Relaxed point defects in Zr2Ca2Ag3AuO8 (P2)

Each is one defect in a periodic cell, named by the atoms that it adds and removes. Nearby atoms may have rearranged, and its site needn't be the most stable one. Unless it was free, the lattice is the bulk crystal's, which may come from another functional.

Ag in place of one O atom (Ag13Au4Ca8O31Zr8, charge -2, atomic moments summing to 0.6 μB), loosely relaxed in r2SCAN:
64
Lattice="4.7939 -6.8539 5.5525 4.7939 6.8539 5.5525 -3.476 0 11.0523" pbc="T T T"
O 0.397 0.71 2.021
Au 2.367 -2.377 2.761
O -0.375 -0.714 4.807
Ca 4.722 4.264 5.497
Ag 1.586 -0.921 5.581
Ag 1.48 2.104 5.69
O 3.487 2.346 6.044
O 3.529 -4.406 6.055
O 3.59 -0.846 6.292
O -1.306 0.804 7.593
O 5.17 0.809 7.609
O 5.221 4.458 7.827
Au 0.797 -2.386 8.193
Ca 3.939 -4.339 8.305
Ag 0.62 0.863 8.342
Ca 3.92 2.636 8.285
Zr 3.969 6.042 8.267
Zr 3.95 -0.656 8.372
O 2.789 -2.38 8.677
Ag 7.028 -0.186 8.664
O 2.588 4.504 8.736
O 2.622 0.796 8.961
Ag 6.059 -2.516 9.792
O -2.192 -0.725 10.38
O 4.158 -0.679 10.473
O 4.308 -4.459 10.617
O 4.364 2.409 10.557
Ag -0.222 2.62 10.877
Ca 2.963 -2.565 11.037
Zr 3.06 -6.017 11.088
Ag -0.276 -0.62 11.113
Zr 3.025 0.941 11.117
Ag 6.344 2.496 11.072
Ca 3.101 4.299 11.062
O 1.734 -4.483 11.445
Ag 6.172 -0.384 11.463
O 1.818 2.464 11.54
O 1.682 -0.655 11.749
O 8.296 -0.76 11.804
O 3.47 0.758 13.173
O 3.429 -2.378 13.328
O 3.617 4.479 13.356
Ca 2.029 -4.308 13.725
Ag -1.058 1.571 13.663
Au 5.406 -2.389 13.803
Zr 2.108 -0.792 13.824
Ca 2.149 2.625 13.823
Zr 2.158 5.98 13.842
Ag 5.406 0.771 13.966
O 0.843 -2.38 14.251
O 1.017 4.476 14.317
O 0.838 0.746 14.506
O 7.419 0.727 14.54
O 2.569 -0.681 15.816
O 2.499 -4.561 15.884
O 2.566 2.39 16.098
Ag 4.681 -1.282 16.389
Zr 1.279 -5.994 16.531
Ca 1.39 -2.623 16.486
Ag 4.557 2.387 16.493
Zr 1.328 0.848 16.573
O 6.647 -0.729 17.317
Au 3.522 -2.668 18.428
O 5.614 0.651 20.02

Ag in place of one Zr atom (Ag13Au4Ca8O32Zr7, charge -3), loosely relaxed in r2SCAN:
64
Lattice="4.7939 -6.8539 5.5525 4.7939 6.8539 5.5525 -3.476 0 11.0523" pbc="T T T"
O 0.442 0.69 2.086
O -0.484 -0.75 4.832
Ag 1.508 -0.761 5.422
Ag 1.54 2.425 5.51
Ca 4.732 -2.548 5.57
Zr 4.781 0.861 5.589
O 3.476 -0.67 5.892
O 3.509 -4.506 6.014
O 3.513 2.438 6.032
O 5.394 0.951 7.5
O -1.329 0.733 7.584
O 5.402 -2.736 7.683
O 5.225 4.453 7.88
Ca 3.927 -4.263 8.312
Au 0.6 -2.542 8.348
Ag 3.968 -0.936 8.328
Ag 0.601 0.795 8.33
Ca 3.921 2.498 8.313
Zr 3.919 5.994 8.312
O 2.614 4.455 8.75
O 2.462 -2.718 8.917
O 2.457 0.94 9.126
O -2.164 -0.735 10.355
O 4.341 -4.502 10.609
O 4.331 2.429 10.595
O 4.362 -0.679 10.749
Ca 3.096 -2.547 11.047
Zr 3.059 0.86 11.039
Zr 3.022 -5.963 11.063
Ag -0.201 -0.784 11.051
Ag -0.209 2.449 11.107
Ag 6.308 2.423 11.114
Ca 3.02 4.254 11.059
Ag 6.329 -0.758 11.228
O 1.768 -4.466 11.59
O 1.771 2.438 11.631
O 1.738 -0.732 11.781
O 8.327 -0.743 11.79
O 3.46 0.754 13.215
O 3.461 4.506 13.33
O 3.483 -2.396 13.412
Ca 2.184 -4.254 13.838
Au -1.076 -2.404 13.811
Zr 2.185 -0.801 13.838
Ag -1.06 0.808 13.827
Ag 5.437 0.803 13.848
Ca 2.198 2.599 13.843
Zr 2.181 6.011 13.837
Au 5.441 -2.405 13.864
O 0.881 -2.392 14.263
O 0.918 4.495 14.346
O 7.408 0.699 14.542
O 0.918 0.762 14.47
O 2.621 -0.739 15.895
O 2.608 -4.469 16.084
O 2.604 2.434 16.06
Zr 1.357 -5.964 16.617
Ag 4.557 -0.798 16.643
Ag 4.586 2.444 16.566
Ca 1.35 4.254 16.619
O 6.529 -0.727 17.318
Au 3.788 -2.56 19.308
Ag 3.776 0.809 19.342
O 5.701 0.736 20.095

Ag in place of one Zr atom (Ag13Au4Ca8O32Zr7, charge -2, atomic moments summing to 1 μB), loosely relaxed in r2SCAN:
64
Lattice="4.7939 -6.8539 5.5525 4.7939 6.8539 5.5525 -3.476 0 11.0523" pbc="T T T"
O 0.438 0.713 2.092
O -0.499 -0.752 4.831
Ag 1.488 -0.771 5.398
Ca 4.728 -2.548 5.546
Ag 1.537 2.419 5.526
Zr 4.759 0.844 5.561
O 3.457 -0.683 5.827
O 3.513 -4.489 6.031
O 3.518 2.426 6.04
O -1.315 0.735 7.593
O 5.289 0.771 7.558
O 5.289 -2.526 7.76
O 5.223 4.45 7.871
Ca 3.927 -4.253 8.312
Au 0.662 -2.405 8.32
Ag 3.926 -0.881 8.313
Ag 0.646 0.719 8.32
Ca 3.927 2.498 8.312
Zr 3.918 5.995 8.312
O 2.621 4.447 8.757
O 2.564 -2.523 8.859
O 2.559 0.78 9.068
O -2.168 -0.731 10.352
O 4.34 -4.491 10.594
O 4.332 2.419 10.586
O 4.384 -0.69 10.8
Zr 3.032 -5.967 11.068
Ca 3.115 -2.547 11.078
Ag -0.208 -0.778 11.069
Zr 3.086 0.843 11.063
Ag -0.199 2.426 11.078
Ag 6.315 2.419 11.093
Ca 3.028 4.252 11.07
Ag 6.351 -0.772 11.239
O 1.774 -4.456 11.569
O 1.777 2.415 11.606
O 1.743 -0.734 11.78
O 8.342 -0.744 11.79
O 3.459 0.756 13.216
O 3.491 -2.4 13.42
O 3.496 4.505 13.368
Ca 2.184 -4.257 13.838
Au -1.079 -2.412 13.801
Zr 2.186 -0.817 13.838
Ag -1.06 0.756 13.818
Ca 2.196 2.599 13.843
Zr 2.181 6.019 13.837
Au 5.447 -2.416 13.875
Ag 5.436 0.751 13.858
O 0.877 -2.396 14.257
O 0.879 4.498 14.31
O 7.412 0.721 14.537
O 0.918 0.764 14.465
O 2.623 -0.74 15.895
O 2.605 -4.458 16.106
O 2.601 2.41 16.087
Zr 1.348 -5.965 16.615
Ag 4.568 -0.785 16.623
Ag 4.58 2.427 16.593
Ca 1.343 4.252 16.609
O 6.535 -0.724 17.321
Au 3.715 -2.417 19.349
Ag 3.727 0.711 19.359
O 5.687 0.739 20.089

Ca in place of one O atom (Ag12Au4Ca9O31Zr8, charge +2), relaxed in r2SCAN:
64
Lattice="4.7939 -6.8539 5.5525 4.7939 6.8539 5.5525 -3.476 0 11.0523" pbc="T T T"
O 0.386 0.705 2.017
Au 2.386 -2.391 2.787
O -0.423 -0.75 4.798
Ag 1.536 -1.446 5.51
Zr 4.743 0.888 5.498
Ag 1.501 1.175 5.668
O 3.387 2.462 5.923
O 3.489 -4.425 6.038
O 3.515 -0.781 6.261
O -1.304 0.744 7.601
O 5.15 0.816 7.595
Au 6.466 -2.224 7.949
O 5.219 4.492 7.899
Au 0.698 -2.393 8.212
Ca 3.943 -4.304 8.304
Zr 3.886 -0.708 8.34
Ag 7.137 0.731 8.268
Ca 3.883 2.636 8.281
Zr 3.873 6.028 8.277
Ag 0.599 0.715 8.4
O 2.708 -2.37 8.673
O 2.555 4.489 8.713
O 2.612 0.747 8.989
O -2.159 -0.645 10.326
O 4.367 -0.732 10.396
O 4.542 -4.377 10.623
O 4.328 2.436 10.559
Ca 6.569 -2.909 10.805
Ca 2.939 -2.555 11.02
Ag -0.209 -0.657 11.037
Ag -0.248 2.434 11.034
Zr 3.162 -5.961 11.113
Zr 3.057 0.93 11.118
Ag 6.308 2.603 11.063
Ca 3.001 4.305 11.055
Ag 6.266 -0.098 11.195
O 1.824 -4.477 11.487
O 1.746 2.412 11.546
O 8.228 -0.843 11.719
O 1.748 -0.675 11.74
O 3.487 0.771 13.165
O 3.459 -2.367 13.318
O 3.51 4.493 13.368
Ca 2.167 -4.28 13.787
Au 5.401 -2.365 13.797
Zr 2.181 -0.812 13.812
Ag -1.117 0.7 13.753
Ca 2.112 2.635 13.836
Zr 2.059 5.963 13.822
Ag 5.449 0.816 13.927
O 0.873 -2.372 14.244
O 0.871 4.496 14.417
O 0.83 0.732 14.493
O 7.456 0.772 14.563
O 2.583 -0.705 15.88
O 2.556 -4.462 16.074
O 2.613 2.323 16.111
Zr 1.288 -5.972 16.545
Ca 1.286 -2.586 16.494
Ag 4.549 -0.744 16.626
Ag 4.62 2.337 16.557
Ca 1.613 4.302 16.636
O 6.54 -0.68 17.286
O 5.617 0.744 20.042

Ca in place of one O atom (Ag12Au4Ca9O31Zr8, charge +4), loosely relaxed in r2SCAN:
64
Lattice="4.7939 -6.8539 5.5525 4.7939 6.8539 5.5525 -3.476 0 11.0523" pbc="T T T"
Ag 2.516 2.018 3.659
O -0.525 -0.834 4.797
Ag 1.454 -0.857 5.531
Zr 4.694 0.82 5.534
Ca 4.759 -2.632 5.562
Ca 4.758 4.267 5.575
Ag 1.348 2.49 5.969
O 3.533 -4.519 6.103
O 3.442 2.382 6.089
O 3.435 -0.768 6.228
O -1.277 0.675 7.589
O 5.217 0.668 7.569
O 5.23 -2.401 7.845
O 5.202 4.577 7.894
Au 0.666 -2.442 8.248
Ag 0.709 0.677 8.236
Ca 3.823 -4.215 8.347
Zr 3.905 -0.849 8.309
Ca 4.073 2.513 8.366
Zr 3.634 5.796 8.394
O 2.594 -2.391 8.757
O 2.508 4.236 8.804
O 2.647 0.722 8.993
O 4.325 -0.776 10.4
O -2.174 -0.706 10.395
O 4.288 -4.478 10.612
O 4.299 2.359 10.673
Ag -0.263 -1.931 10.875
Zr 3.041 -6.022 11.078
Ca 2.961 -2.605 11.056
Zr 3.051 0.819 11.074
Ca 2.961 4.164 11.127
Ag 6.299 -0.714 11.18
Ag 6.296 2.375 11.21
O 1.72 -4.543 11.568
O 1.556 2.217 11.582
O 1.549 -0.697 11.764
O 8.353 -0.632 11.895
Ca -0.215 0.799 11.938
O 3.459 0.646 13.153
O 3.446 -2.392 13.331
O 3.505 4.412 13.363
Ca 2.261 -4.295 13.818
Au 5.377 -2.464 13.789
Au -1.096 -2.391 13.797
Zr 2.117 -0.875 13.836
Ag 5.45 0.706 13.811
Zr 2.263 5.964 13.831
Ca 2.278 2.534 13.874
O 0.858 -2.472 14.287
O 0.873 4.473 14.274
O 0.753 0.709 14.371
O 7.445 0.709 14.504
O 2.552 -0.738 15.89
O 2.53 2.338 16.147
Zr 1.167 -6.012 16.349
Ag 4.582 -3.394 16.309
O 2.709 -4.695 16.357
Ag 4.527 -0.663 16.641
Ag 4.518 2.214 16.667
O 6.509 -0.765 17.334
Au 3.717 -2.353 19.297
Ag 3.702 0.712 19.273
O 5.673 0.752 19.952

Ca in place of one O atom (Ag12Au4Ca9O31Zr8, charge +1, atomic moments summing to 0.7 μB), loosely relaxed in r2SCAN:
64
Lattice="4.7939 -6.8539 5.5525 4.7939 6.8539 5.5525 -3.476 0 11.0523" pbc="T T T"
O 0.357 0.711 2.024
Au 2.372 -2.381 2.8
Ag 2.312 0.658 2.818
O -0.554 -0.76 4.767
Ag 1.54 -1.528 5.496
Zr 4.739 0.89 5.51
Ag 1.504 1.07 5.669
O 3.446 2.5 5.928
O 3.495 -4.426 6.023
O 3.671 -0.798 6.305
O -1.327 0.746 7.61
O 5.171 0.879 7.624
Au 6.503 -2.184 7.945
O 5.202 4.516 7.913
Au 0.71 -2.373 8.198
Ca 3.922 -4.282 8.291
Zr 3.932 -0.695 8.337
Ag 0.62 0.686 8.349
Ag 7.143 0.77 8.288
Ca 3.868 2.655 8.282
Zr 3.832 6.042 8.289
O 2.721 -2.339 8.673
O 2.522 4.481 8.69
O 2.631 0.747 8.992
O -2.154 -0.642 10.333
O 4.364 -0.711 10.42
O 4.518 -4.355 10.6
O 4.309 2.445 10.562
Ca 6.601 -2.996 10.742
Ca 2.944 -2.552 11.01
Ag -0.206 -0.641 11.03
Ag -0.251 2.432 11.026
Ca 2.965 4.314 11.045
Zr 3.196 -5.951 11.111
Zr 3.045 0.938 11.109
Ag 6.301 2.539 11.057
Ag 6.254 -0.177 11.232
O 1.827 -4.476 11.486
O 1.732 2.414 11.556
O 8.23 -0.833 11.705
O 1.743 -0.671 11.733
O 3.479 0.772 13.158
O 3.433 -2.37 13.306
O 3.512 4.494 13.357
Ca 2.151 -4.285 13.78
Au 5.377 -2.363 13.76
Zr 2.167 -0.805 13.811
Ca 2.124 2.637 13.845
Zr 2.064 5.96 13.823
Ag 5.433 0.855 13.915
O 0.866 -2.371 14.248
O 0.89 4.484 14.438
O 0.848 0.743 14.497
O 7.426 0.821 14.544
O 2.611 -0.702 15.855
O 2.561 -4.47 16.066
O 2.638 2.314 16.11
Ca 1.313 -2.586 16.493
Zr 1.289 -5.978 16.554
Ag 4.551 -0.74 16.63
Ag 4.633 2.335 16.56
Ca 1.639 4.295 16.652
O 6.521 -0.678 17.308
O 5.619 0.74 20.051

Ca in place of one O atom (Ag12Au4Ca9O31Zr8, charge +3, atomic moments summing to 0.5 μB), relaxed in r2SCAN:
64
Lattice="4.7939 -6.8539 5.5525 4.7939 6.8539 5.5525 -3.476 0 11.0523" pbc="T T T"
Au 2.378 -2.361 2.77
Ag 1.875 0.532 3.322
O -0.53 -0.831 4.873
Zr 4.662 0.862 5.512
Ca 4.808 -2.596 5.585
Ag 1.488 2.414 5.552
Ca 4.785 4.278 5.586
Ag 1.425 -0.943 5.68
O 3.549 -4.479 6.1
O 3.471 2.421 6.063
O 3.445 -0.77 6.252
O -1.271 0.717 7.602
O 5.206 0.698 7.586
O 5.256 -2.392 7.88
O 5.203 4.507 7.905
Ag 0.728 0.737 8.192
Au 0.678 -2.448 8.268
Zr 3.947 -0.842 8.325
Ca 3.99 2.528 8.345
Ca 3.901 -4.23 8.359
Zr 3.742 5.868 8.408
O 2.616 -2.393 8.766
O 2.535 4.344 8.797
O 2.638 0.717 9.006
O -2.087 -0.651 10.424
O 4.343 -0.743 10.423
O 4.294 -4.47 10.622
O 4.299 2.389 10.662
Ag -0.205 -1.961 10.916
Zr 3.029 -5.993 11.094
Ca 3.011 -2.582 11.076
Zr 3.059 0.849 11.086
Ca 2.953 4.197 11.128
Ag 6.331 -0.695 11.175
Ag 6.306 2.412 11.196
O 1.549 2.253 11.538
O 1.722 -4.499 11.581
Ca -0.278 0.843 11.664
O 1.552 -0.668 11.758
O 8.375 -0.624 11.897
O 3.432 0.705 13.165
O 3.448 -2.354 13.357
O 3.506 4.406 13.384
Ca 2.248 -4.262 13.837
Au 5.39 -2.403 13.808
Zr 2.096 -0.825 13.845
Ag 5.438 0.74 13.827
Ca 2.136 2.563 13.861
Zr 2.291 5.987 13.869
O 0.855 -2.434 14.313
O 0.905 4.524 14.322
O 0.742 0.711 14.453
O 7.443 0.721 14.529
O 2.572 -0.712 15.896
O 2.543 2.349 16.127
O 2.734 -4.619 16.268
Ag 4.588 -3.272 16.347
Zr 1.21 -5.976 16.415
Ag 4.526 -0.606 16.682
Ag 4.52 2.233 16.657
O 6.511 -0.731 17.376
Ag 3.697 0.71 19.326
Au 3.745 -2.385 19.373
O 5.686 0.757 20.015

Ca in place of one Au atom (Ag12Au3Ca9O32Zr8, charge +1), relaxed in r2SCAN:
64
Lattice="4.7939 -6.8539 5.5525 4.7939 6.8539 5.5525 -3.476 0 11.0523" pbc="T T T"
O 0.43 0.783 2.109
Au 2.395 -2.426 2.775
O -0.438 -0.729 4.845
Ca 4.71 -2.562 5.523
Ag 1.516 -0.782 5.583
Ag 1.497 2.37 5.6
O 3.481 -4.47 5.988
O 3.501 2.437 5.971
O 3.496 -0.69 6.247
O -1.308 0.725 7.611
O 5.235 0.758 7.623
O 5.214 -2.42 7.836
O 5.229 4.469 7.884
Ca 3.72 -4.25 8.267
Au 0.656 -2.328 8.3
Zr 3.992 -0.851 8.313
Ag 0.658 0.72 8.302
Ca 3.884 2.591 8.29
Zr 3.927 6.025 8.333
Ca 7.176 -3.185 8.359
O 2.6 -2.316 8.799
O 2.612 4.489 8.762
O 2.625 0.728 8.989
O -2.181 -0.696 10.346
O 4.393 -0.707 10.387
O 4.352 -4.451 10.535
O 4.298 2.41 10.566
Ag -0.204 -0.78 11.022
Ag -0.177 2.383 11.013
Ag 6.292 2.43 11.022
Zr 3.082 -5.967 11.104
Ca 3.084 -2.566 11.083
Zr 3.036 0.887 11.05
Ca 3.031 4.287 11.071
Ag 6.322 -0.709 11.179
O 1.819 -4.44 11.58
O 1.766 2.402 11.616
O 1.753 -0.722 11.75
O 8.314 -0.716 11.807
O 3.503 0.709 13.136
O 3.496 -2.364 13.391
O 3.506 4.538 13.358
Zr 2.175 -0.829 13.815
Ag -1.077 0.557 13.824
Zr 2.107 6.002 13.834
Ca 2.228 -4.262 13.859
Au 5.452 -2.385 13.85
Ag 5.452 0.698 13.853
Ca 2.38 2.605 13.882
O 0.878 -2.384 14.27
O 0.887 4.435 14.315
O 0.889 0.785 14.496
O 7.4 0.712 14.573
O 2.592 -0.72 15.893
O 2.616 -4.42 16.177
O 2.635 2.382 16.16
Ag 4.585 -0.699 16.521
Zr 1.329 -5.961 16.614
Zr 1.319 0.891 16.596
Ca 1.408 4.293 16.629
Ag 4.621 2.428 16.665
O 6.515 -0.704 17.313
Ag 3.718 0.914 19.376
O 5.675 0.765 20.085

Zr in place of one O atom (Ag12Au4Ca8O31Zr9, charge +2), loosely relaxed in r2SCAN:
64
Lattice="4.7939 -6.8539 5.5525 4.7939 6.8539 5.5525 -3.476 0 11.0523" pbc="T T T"
O 0.516 0.86 2.076
Ag 2.424 0.842 2.92
O -0.362 -0.669 4.82
Ag 1.59 -0.807 5.469
Ag 1.717 2.155 5.484
O 3.497 -4.474 5.981
O 3.67 2.302 6.061
O 3.566 -0.821 6.162
O -1.316 0.665 7.496
O 5.172 0.551 7.703
O 5.355 4.446 7.828
Au 1.226 -2.421 7.864
Ca 3.819 -4.339 8.218
Zr 3.659 -0.761 8.211
Ag 0.651 0.619 8.159
Ca 4.044 2.606 8.318
Zr 4.104 6.036 8.279
Ag 7.146 0.642 8.445
O 4.879 -2.36 8.746
Au 6.989 -2.384 8.771
O 2.745 4.514 8.76
O 2.602 0.877 8.888
O -2.203 -0.708 10.246
O 3.154 -1.178 10.294
O 4.465 -4.477 10.612
O 4.293 2.286 10.592
Ca 1.174 -2.337 10.768
Zr 3.008 -6.051 11
Zr 4.459 -2.48 10.974
Zr 2.843 0.947 11.035
Ag -0.247 2.69 10.981
Ca 3.185 4.277 11.083
Ag 6.459 -0.68 11.192
Ag 6.266 2.322 11.153
O 1.828 -4.411 11.409
Ag -0.575 -0.123 11.361
O 1.716 2.508 11.509
O 8.545 -0.691 11.813
O 1.382 -0.39 11.975
O 3.649 -2.321 12.911
O 3.482 0.752 13.049
O 3.394 4.462 13.358
Ag 5.519 0.738 13.648
Ca 2.375 -4.282 13.703
Au -0.948 -2.42 13.654
Au 5.613 -2.301 13.697
Zr 2.286 -0.777 13.794
Ca 2.133 2.617 13.82
Zr 2.154 5.938 13.759
O 1.034 -2.429 14.006
O 0.751 4.473 14.292
O 7.468 0.695 14.49
O 0.951 0.678 14.595
O 2.648 -0.885 15.853
O 2.59 -4.365 16.011
O 2.69 2.328 16.093
Ca 1.12 -2.638 16.295
Zr 1.338 -5.947 16.493
Ag 4.628 -0.984 16.466
Zr 1.473 0.812 16.623
Ca 1.371 4.253 16.568
Ag 4.605 1.931 16.696
O 6.548 -0.741 17.195
O 5.691 0.819 19.994

Zr in place of one O atom (Ag12Au4Ca8O31Zr9, charge +4), loosely relaxed in r2SCAN:
64
Lattice="4.7939 -6.8539 5.5525 4.7939 6.8539 5.5525 -3.476 0 11.0523" pbc="T T T"
O 0.513 0.777 2.077
O -0.331 -0.637 4.841
Ag 1.695 1.963 5.077
Ca 4.746 4.249 5.526
Ag 1.606 -0.871 5.577
O 3.525 -4.466 6.041
O 3.524 2.268 6.065
O 3.592 -0.854 6.307
O -1.253 0.669 7.534
O 5.277 0.647 7.655
O 5.315 4.466 7.838
Au 0.667 -2.43 8.043
Ca 3.922 -4.319 8.292
Zr 3.912 -0.789 8.336
Ag 0.693 0.636 8.266
Ca 4.033 2.582 8.312
Zr 4.053 6.035 8.299
O 2.657 -2.424 8.53
Au 6.631 -2.322 8.94
O 2.743 4.473 8.866
O 2.696 0.678 8.983
O -2.23 -0.736 10.331
O 4.024 -1.051 10.552
O 4.386 2.304 10.595
O 4.279 -4.186 10.695
Ca 1.881 -2.516 10.711
Ag 6.576 -0.121 10.687
Ag -0.197 2.552 11.012
Zr 2.984 -6.077 11.094
Ag -0.364 -0.485 11.143
Zr 2.96 0.952 11.11
Ca 3.223 4.277 11.118
Ag 6.329 2.542 11.159
Zr 5.02 -2.52 11.369
O 1.783 2.484 11.538
O 1.711 -4.561 11.56
O 8.327 -0.689 11.842
O 1.599 -0.557 11.816
O 3.746 -2.369 13.052
O 3.533 0.742 13.113
O 3.48 4.463 13.402
Au -0.97 -2.436 13.68
Ca 2.383 -4.309 13.782
Zr 2.274 -0.803 13.811
Ag -0.996 0.648 13.761
Ag 5.524 0.803 13.792
Ca 2.102 2.622 13.849
Zr 2.068 5.954 13.841
O 1.029 -2.432 14.038
Au 5.617 -2.37 13.984
O 0.791 4.501 14.29
O 0.938 0.645 14.524
O 7.489 0.742 14.545
O 2.641 -0.858 15.862
O 2.615 -4.395 16.093
O 2.572 2.346 16.105
Ca 1.147 -2.636 16.324
Ag 4.605 -0.892 16.546
Zr 1.386 -5.959 16.578
Zr 1.379 0.815 16.604
Ag 4.509 2.165 16.664
O 6.561 -0.772 17.25
Ag 3.814 0.805 19.233
O 5.726 0.801 20.04

Zr in place of one O atom (Ag12Au4Ca8O31Zr9, charge +6), loosely relaxed in r2SCAN:
64
Lattice="4.7939 -6.8539 5.5525 4.7939 6.8539 5.5525 -3.476 0 11.0523" pbc="T T T"
O 0.521 0.794 2.085
Au 2.384 -2.376 2.793
O -0.347 -0.599 4.831
Ag 1.688 2.339 5.436
Ag 1.637 -0.722 5.485
Ca 4.786 4.247 5.557
O 3.523 -4.514 5.974
O 3.667 2.224 5.987
O 3.617 -0.908 6.227
O -1.257 0.73 7.509
O 5.301 0.591 7.645
O 5.256 4.459 7.913
Ag 0.787 0.76 7.986
Ca 3.855 -4.341 8.202
Zr 3.818 -0.732 8.209
Ca 4.016 2.58 8.278
Zr 3.996 6.053 8.276
Au 0.697 -2.365 8.351
O 2.711 4.482 8.795
O 2.662 -2.406 8.95
O 2.681 0.703 8.984
Au 7.021 -2.112 9.094
O 5.005 -1.697 9.68
O -2.088 -0.797 10.339
O 4.434 -4.398 10.528
Ag -0.207 0.297 10.516
O 4.348 2.276 10.574
Zr 3.11 -6.011 11.027
Zr 3.497 -2.659 10.957
Ag 6.339 2.257 11.035
Zr 2.859 1.076 11.087
Ca 3.264 4.337 11.09
Ag -0.251 2.855 11.154
O 1.97 -4.095 11.387
Ca 0.267 -2.439 11.376
Ag 6.26 -0.664 11.405
O 2.06 -0.932 11.473
O 1.737 2.586 11.597
O 8.418 -0.689 11.8
O 3.702 -2.402 13.024
O 3.485 0.794 13.052
O 3.542 4.525 13.425
Au 5.625 -2.38 13.697
Ag 5.486 0.785 13.734
Ca 2.416 -4.279 13.804
O 0.949 -2.367 13.847
Zr 2.351 -0.812 13.758
Ag -0.974 0.735 13.822
Zr 2.129 6.016 13.812
Ca 2.183 2.649 13.899
O 0.757 4.527 14.277
O 1.033 0.641 14.484
O 7.423 0.749 14.527
O 2.699 -0.953 15.772
O 2.626 -4.347 16.113
Ca 1.06 -2.67 16.179
O 2.8 2.349 16.162
Ag 4.815 1.618 16.419
Ag 4.675 -1.083 16.478
Zr 1.429 -5.998 16.598
Zr 1.548 0.815 16.582
O 6.583 -0.683 17.242
Ag 3.813 0.759 19.378
O 5.81 0.814 20.042

Zr in place of one O atom (Ag12Au4Ca8O31Zr9, charge -2), loosely relaxed in r2SCAN:
64
Lattice="4.7939 -6.8539 5.5525 4.7939 6.8539 5.5525 -3.476 0 11.0523" pbc="T T T"
Ag 1.775 -0.282 4.531
O -0.481 -0.792 4.939
Zr 4.69 0.779 5.516
Ag 1.506 2.517 5.457
Ca 4.735 4.153 5.508
Ca 4.798 -2.589 5.579
O 3.474 2.365 6.012
O 3.256 -4.218 6.087
O 3.396 -0.777 6.157
O 4.567 -6.377 7.117
O 5.034 0.677 7.614
O -1.389 0.706 7.675
O 5.133 4.493 7.77
O 5.175 -2.355 7.859
Ca 3.996 -4.35 8.327
Au 0.663 -2.446 8.334
Zr 3.695 -0.858 8.285
Ca 3.787 2.526 8.279
Zr 3.847 5.965 8.544
O 2.601 -2.555 8.803
O 2.603 4.413 8.922
O 2.519 0.692 9.035
Ag 0.202 0.764 9.508
O 4.31 -0.826 10.262
O 4.28 2.399 10.459
O 4.297 -4.503 10.625
Ag 6.517 -1.222 10.734
Zr 8.477 0.886 10.762
Ag -0.096 -1.545 10.967
Ca 3.145 -2.615 11.121
Zr 3.11 0.793 11.117
Zr 3.027 -5.989 11.163
Ag 6.085 2.661 11.243
Ca 3.046 4.199 11.193
Ag -0.107 2.984 11.328
O 1.775 -4.441 11.64
Zr -1.83 0.633 11.661
O 2.022 2.306 11.81
O 1.938 -0.807 11.854
Ag 5.964 0.171 12.937
O 3.732 0.594 13.192
O 3.502 4.542 13.446
O 3.522 -2.515 13.473
Au -1.097 -2.327 13.673
Ca 2.169 -4.284 13.898
Zr 2.314 -0.835 13.856
Zr 2.155 6.026 13.876
Au 5.438 -2.522 14.022
Ag -0.853 1.687 13.962
Ca 2.578 2.494 13.97
O 0.92 4.348 14.226
O 0.863 -2.359 14.282
O 1.162 0.764 14.498
O 7.406 0.71 14.673
O 2.604 -0.797 15.999
O 1.81 6.268 15.988
O 2.073 -4.828 16.195
O 2.591 2.326 16.286
Ag 4.549 -0.972 16.71
Ag 4.558 2.435 16.823
O 6.508 -0.765 17.395
Ag 3.528 0.665 19.127
Au 3.707 -2.408 19.318
O 5.442 0.836 19.808

Zr in place of one O atom (Ag12Au4Ca8O31Zr9, charge -4), loosely relaxed in r2SCAN:
64
Lattice="4.7939 -6.8539 5.5525 4.7939 6.8539 5.5525 -3.476 0 11.0523" pbc="T T T"
Ag 1.9 1.11 2.838
Au 2.457 -3.44 3.223
Ag 1.756 -1.064 4.52
O -0.698 -0.788 4.891
Ca 4.051 4.269 5.349
Ca 4.747 -2.495 5.503
Ag 1.455 2.149 5.634
O 3.417 -0.698 6.222
O 3.374 2.29 6.225
O 3.639 -4.425 6.26
O 4.966 4.592 7.382
O 5.276 0.649 7.556
O -1.308 0.775 7.608
O 5.234 -2.311 7.843
Au 0.706 -2.56 8.168
Zr 3.854 -0.743 8.212
Ca 4.008 -4.164 8.426
Ca 4.316 2.597 8.387
Zr 3.793 5.989 8.422
Ag 0.602 1.076 8.597
O 2.641 -2.397 8.744
O 2.711 4.316 8.79
O 2.742 0.87 8.942
Ag 0.26 -1.037 10.345
O 4.358 -0.707 10.317
O 4.311 -4.483 10.665
O 4.309 2.431 10.698
Zr 2.983 -6.002 11.134
Ca 3.091 -2.558 11.087
Zr 2.986 0.935 11.06
Ca 2.896 4.228 11.106
Ag 6.222 -0.422 11.157
Ag 6.339 2.769 11.323
Ag -0.448 1.392 11.428
O 1.743 -4.484 11.469
O 1.671 2.366 11.547
O 1.999 -0.73 11.875
O 8.129 -0.39 11.948
Zr -1.606 -1.346 12.443
O 3.58 0.905 13.155
O 3.642 -2.427 13.34
O 3.513 4.35 13.307
Ag 5.549 1.065 13.748
Ca 2.114 -4.194 13.757
Au 5.562 -2.483 13.812
Ca 2.094 2.579 13.826
Zr 2.352 -0.774 13.9
Zr 2.452 5.987 14.024
O 0.902 4.555 14.15
O 1.122 -2.217 14.288
O 0.948 0.691 14.509
O 7.472 0.833 14.523
O 2.493 -4.297 15.957
O 2.722 -0.627 16.015
O 2.281 2.575 16.087
O 2.213 5.892 16.198
Zr 1.368 -5.822 16.532
Zr 1.278 0.93 16.546
Ag 4.61 -0.696 16.819
Ag 4.476 3.241 17.048
O 6.551 -0.722 17.515
Au 3.724 -2.336 19.273
Ag 3.824 0.688 19.316
O 5.844 0.666 20.092
